Relaxed structures: MgBi2Te4

In a sheet of MgBi2Te4, one Bi atom in 8 was replaced by Zr, Sn or Pb. All runs used one cell of 28 atoms, in which the atoms and the in-plane lattice relaxed.

A sheet of MgBi2Te4, relaxed in r2SCAN (our DFT code):
28
Lattice="8.7308 0 0 -4.3654 7.5611 0 0 0 24.0279" pbc="T T F"
Te 0 0 6.563
Te 4.365 0 6.563
Te -2.183 3.781 6.563
Te 2.183 3.781 6.563
Bi 2.183 1.26 8.269
Bi 6.548 1.26 8.269
Bi 0 5.041 8.269
Bi 4.365 5.041 8.269
Te 0 2.52 10.397
Te 4.365 2.52 10.397
Te -2.183 6.301 10.397
Te 2.183 6.301 10.397
Mg 0 0 12.014
Mg 4.365 0 12.014
Mg -2.183 3.781 12.014
Mg 2.183 3.781 12.014
Te 2.183 1.26 13.631
Te 6.548 1.26 13.631
Te 0 5.041 13.631
Te 4.365 5.041 13.631
Bi 0 2.52 15.759
Bi 4.365 2.52 15.759
Bi -2.183 6.301 15.759
Bi 2.183 6.301 15.759
Te 0 0 17.465
Te 4.365 0 17.465
Te -2.183 3.781 17.465
Te 2.183 3.781 17.465

A sheet of MgBi2Te4, relaxed in PBEsol (our DFT code):
28
Lattice="8.6414 0 0 -4.3207 7.4836 0 0 0 24.0279" pbc="T T F"
Te 0 0 6.611
Te 4.321 0 6.611
Te -2.16 3.742 6.611
Te 2.16 3.742 6.611
Bi 2.16 1.247 8.322
Bi 6.481 1.247 8.322
Bi 0 4.989 8.322
Bi 4.321 4.989 8.322
Te 0 2.495 10.414
Te 4.321 2.495 10.414
Te -2.16 6.236 10.414
Te 2.16 6.236 10.414
Mg 0 0 12.014
Mg 4.321 0 12.014
Mg -2.16 3.742 12.014
Mg 2.16 3.742 12.014
Te 2.16 1.247 13.614
Te 6.481 1.247 13.614
Te 0 4.989 13.614
Te 4.321 4.989 13.614
Bi 0 2.495 15.706
Bi 4.321 2.495 15.706
Bi -2.16 6.236 15.706
Bi 2.16 6.236 15.706
Te 0 0 17.416
Te 4.321 0 17.416
Te -2.16 3.742 17.416
Te 2.16 3.742 17.416

A sheet of MgBi2Te4, relaxed in SG4 (VASP):
28
Lattice="8.6003 0 0 -4.3002 7.4481 0 0 0 24.0279" pbc="T T F"
Te 0 0 6.612
Te 4.3 0 6.612
Te -2.15 3.724 6.612
Te 2.15 3.724 6.612
Bi 2.15 1.241 8.334
Bi 6.45 1.241 8.334
Bi 0 4.965 8.334
Bi 4.3 4.965 8.334
Te 0 2.483 10.418
Te 4.3 2.483 10.418
Te -2.15 6.207 10.418
Te 2.15 6.207 10.418
Mg 0 0 12.014
Mg 4.3 0 12.014
Mg -2.15 3.724 12.014
Mg 2.15 3.724 12.014
Te 2.15 1.241 13.61
Te 6.45 1.241 13.61
Te 0 4.965 13.61
Te 4.3 4.965 13.61
Bi 0 2.483 15.694
Bi 4.3 2.483 15.694
Bi -2.15 6.207 15.694
Bi 2.15 6.207 15.694
Te 0 0 17.416
Te 4.3 0 17.416
Te -2.15 3.724 17.416
Te 2.15 3.724 17.416

A sheet of MgBi2Te4, relaxed in HSE06 (our DFT code):
28
Lattice="8.6928 0 0 -4.3464 7.5282 0 0 0 24.0279" pbc="T T F"
Te 0 0 6.596
Te 4.346 0 6.596
Te -2.173 3.764 6.596
Te 2.173 3.764 6.596
Bi 2.173 1.255 8.291
Bi 6.52 1.255 8.291
Bi 0 5.019 8.291
Bi 4.346 5.019 8.291
Te 0 2.509 10.398
Te 4.346 2.509 10.398
Te -2.173 6.273 10.398
Te 2.173 6.273 10.398
Mg 0 0 12.014
Mg 4.346 0 12.014
Mg -2.173 3.764 12.014
Mg 2.173 3.764 12.014
Te 2.173 1.255 13.63
Te 6.52 1.255 13.63
Te 0 5.019 13.63
Te 4.346 5.019 13.63
Bi 0 2.509 15.737
Bi 4.346 2.509 15.737
Bi -2.173 6.273 15.737
Bi 2.173 6.273 15.737
Te 0 0 17.432
Te 4.346 0 17.432
Te -2.173 3.764 17.432
Te 2.173 3.764 17.432

Zr substituting for Bi in a sheet of MgBi2Te4, 1 in 8, spin-polarized, relaxed in r2SCAN (our DFT code):
28
Lattice="8.6964 0 0 -4.3482 7.5313 0 0 0 24.0279" pbc="T T F"
Te 4.348 0 6.554
Te 2.181 3.769 6.564
Te 6.516 3.769 6.564
Te 4.348 7.524 6.564
Bi 2.179 1.252 8.277
Bi 6.517 1.252 8.277
Bi 0 5.026 8.277
Bi 4.348 5.021 8.259
Te 0 2.51 10.397
Te 4.348 2.489 10.425
Te -2.156 6.287 10.425
Te 2.156 6.287 10.425
Mg 4.348 0 12.022
Mg 2.19 3.775 12.013
Mg 6.506 3.775 12.013
Mg 4.348 7.513 12.013
Te 2.085 1.307 13.697
Te 6.611 1.307 13.697
Te 0 4.918 13.697
Te 4.348 5.021 13.656
Zr 0 2.51 15.567
Bi 4.348 2.52 15.822
Bi -2.182 6.271 15.822
Bi 2.182 6.271 15.822
Te 0 0.191 17.34
Te -2.008 3.67 17.34
Te 2.008 3.67 17.34
Te 4.348 0 17.524

Zr substituting for Bi in a sheet of MgBi2Te4, 1 in 8, spin-polarized, relaxed in PBEsol (our DFT code) (doubtful):
28
Lattice="8.6114 0 0 -4.3057 7.4577 0 0 0 24.0279" pbc="T T F"
Te 4.306 0 6.609
Te 2.169 3.738 6.619
Te 6.442 3.738 6.619
Te 4.306 7.439 6.619
Bi 2.156 1.241 8.324
Bi 6.456 1.241 8.324
Bi 0 4.975 8.324
Bi 4.306 4.972 8.335
Te 0 2.486 10.436
Te 4.306 2.459 10.446
Te -2.129 6.228 10.446
Te 2.129 6.228 10.446
Mg 4.306 0 12.044
Mg 2.172 3.74 11.999
Mg 6.44 3.74 11.999
Mg 4.306 7.436 11.999
Te 4.306 4.972 13.65
Te 2.077 1.287 13.695
Te 6.534 1.287 13.695
Te 0 4.885 13.695
Zr 0 2.486 15.477
Bi 4.306 2.503 15.77
Bi -2.167 6.206 15.77
Bi 2.167 6.206 15.77
Te 0 0.235 17.274
Te -1.949 3.611 17.274
Te 1.949 3.611 17.274
Te 4.306 0 17.462

Sn substituting for Bi in a sheet of MgBi2Te4, 1 in 8, spin-polarized, relaxed in r2SCAN (our DFT code):
28
Lattice="8.7041 0 0 -4.352 7.538 0 0 0 24.0279" pbc="T T F"
Te 0 0 6.554
Te 4.352 0 6.561
Te -2.176 3.769 6.554
Te 2.176 3.769 6.554
Bi 2.173 1.258 8.27
Bi 6.531 1.258 8.27
Bi 0 5.022 8.27
Bi 4.352 5.025 8.269
Te 0 2.513 10.397
Te 4.352 2.51 10.401
Te -2.174 6.283 10.401
Te 2.174 6.283 10.401
Mg 4.352 0 12.034
Mg 2.181 3.772 12.021
Mg 6.523 3.772 12.021
Mg 4.352 7.533 12.021
Te 4.352 5.025 13.635
Te 2.152 1.27 13.651
Te 6.552 1.27 13.651
Te 0 4.998 13.651
Sn 0 2.513 15.729
Bi 4.352 2.513 15.77
Bi -2.177 6.281 15.77
Bi 2.177 6.281 15.77
Te 0 0.043 17.426
Te -2.139 3.748 17.426
Te 2.139 3.748 17.426
Te 4.352 0 17.484

Sn substituting for Bi in a sheet of MgBi2Te4, 1 in 8, spin-polarized, relaxed in PBEsol (our DFT code):
28
Lattice="8.6134 0 0 -4.3067 7.4595 0 0 0 24.0279" pbc="T T F"
Te 0 0.001 6.598
Te 4.307 0 6.608
Te -2.152 3.729 6.598
Te 2.152 3.729 6.598
Bi 2.149 1.246 8.319
Bi 6.464 1.246 8.319
Bi 0 4.968 8.319
Bi 4.307 4.973 8.319
Te 0 2.486 10.415
Te 4.307 2.485 10.415
Te -2.152 6.217 10.415
Te 2.152 6.217 10.415
Mg 4.307 0 12.04
Mg 2.159 3.733 12.019
Mg 6.454 3.733 12.019
Mg 4.307 7.453 12.019
Te 2.132 1.256 13.636
Te 6.482 1.256 13.636
Te 0 4.948 13.636
Te 4.307 4.973 13.623
Sn 0 2.486 15.678
Bi 4.307 2.486 15.72
Bi -2.153 6.216 15.72
Bi 2.153 6.216 15.72
Te 0 0.049 17.381
Te 4.307 0 17.44
Te -2.111 3.705 17.381
Te 2.111 3.705 17.381

Pb substituting for Bi in a sheet of MgBi2Te4, 1 in 8, relaxed in r2SCAN (our DFT code):
28
Lattice="8.7178 0 0 -4.3589 7.5498 0 0 0 24.0279" pbc="T T F"
Te 0 0.003 6.545
Te -2.177 3.774 6.545
Te 2.177 3.774 6.545
Te 4.359 0 6.558
Bi 2.174 1.261 8.261
Bi 6.544 1.261 8.261
Bi 0 5.027 8.261
Bi 4.359 5.033 8.259
Te 0 2.517 10.38
Te 4.359 2.523 10.38
Te -2.185 6.288 10.38
Te 2.185 6.288 10.38
Mg 0 0.003 12.024
Mg 4.359 0 12.021
Mg -2.177 3.773 12.024
Mg 2.177 3.773 12.024
Te 2.187 1.254 13.611
Te 6.531 1.254 13.611
Te 0 5.042 13.611
Te 4.359 5.033 13.636
Pb 0 2.517 15.76
Bi 4.359 2.532 15.785
Bi -2.193 6.284 15.785
Bi 2.193 6.284 15.785
Te 4.359 0 17.485
Te 2.225 3.801 17.49
Te 6.493 3.801 17.49
Te 4.359 7.497 17.49

Pb substituting for Bi in a sheet of MgBi2Te4, 1 in 8, relaxed in PBEsol (our DFT code):
28
Lattice="8.6241 0 0 -4.312 7.4687 0 0 0 24.0279" pbc="T T F"
Te 0 0.004 6.59
Te 4.312 0 6.605
Te -2.153 3.733 6.59
Te 2.153 3.733 6.59
Bi 2.151 1.248 8.313
Bi 6.473 1.248 8.313
Bi 0 4.973 8.313
Bi 4.312 4.979 8.307
Te 0 2.49 10.4
Te 4.312 2.495 10.396
Te -2.161 6.221 10.396
Te 2.161 6.221 10.396
Mg 0 0.002 12.022
Mg 4.312 0 12.021
Mg -2.154 3.733 12.022
Mg 2.154 3.733 12.022
Te 2.162 1.241 13.603
Te 6.462 1.241 13.603
Te 0 4.987 13.603
Te 4.312 4.979 13.618
Pb 0 2.49 15.733
Bi 4.312 2.5 15.725
Bi -2.165 6.219 15.725
Bi 2.165 6.219 15.725
Te 4.312 0 17.434
Te 2.203 3.762 17.441
Te 6.421 3.762 17.441
Te 4.312 7.414 17.441

Pb substituting for Bi in a sheet of MgBi2Te4, 1 in 8, relaxed in SG4 (VASP):
28
Lattice="8.5844 0 0 -4.2922 7.4343 0 0 0 24.0279" pbc="T T F"
Te 0 0.004 6.591
Te 4.292 0 6.606
Te -2.143 3.715 6.591
Te 2.143 3.715 6.591
Bi 2.141 1.242 8.323
Bi 6.444 1.242 8.323
Bi 0 4.95 8.323
Bi 4.292 4.956 8.318
Te 0 2.478 10.405
Te 4.292 2.483 10.401
Te -2.151 6.193 10.401
Te 2.151 6.193 10.401
Mg 0 0.002 12.02
Mg 4.292 0 12.022
Mg -2.145 3.716 12.02
Mg 2.145 3.716 12.02
Te 2.151 1.236 13.601
Te 6.433 1.236 13.601
Te 0 4.962 13.601
Te 4.292 4.956 13.614
Pb 0 2.478 15.726
Bi 4.292 2.488 15.711
Bi -2.155 6.19 15.711
Bi 2.155 6.19 15.711
Te 4.292 0 17.433
Te 2.196 3.746 17.441
Te 6.389 3.746 17.441
Te 4.292 7.377 17.441
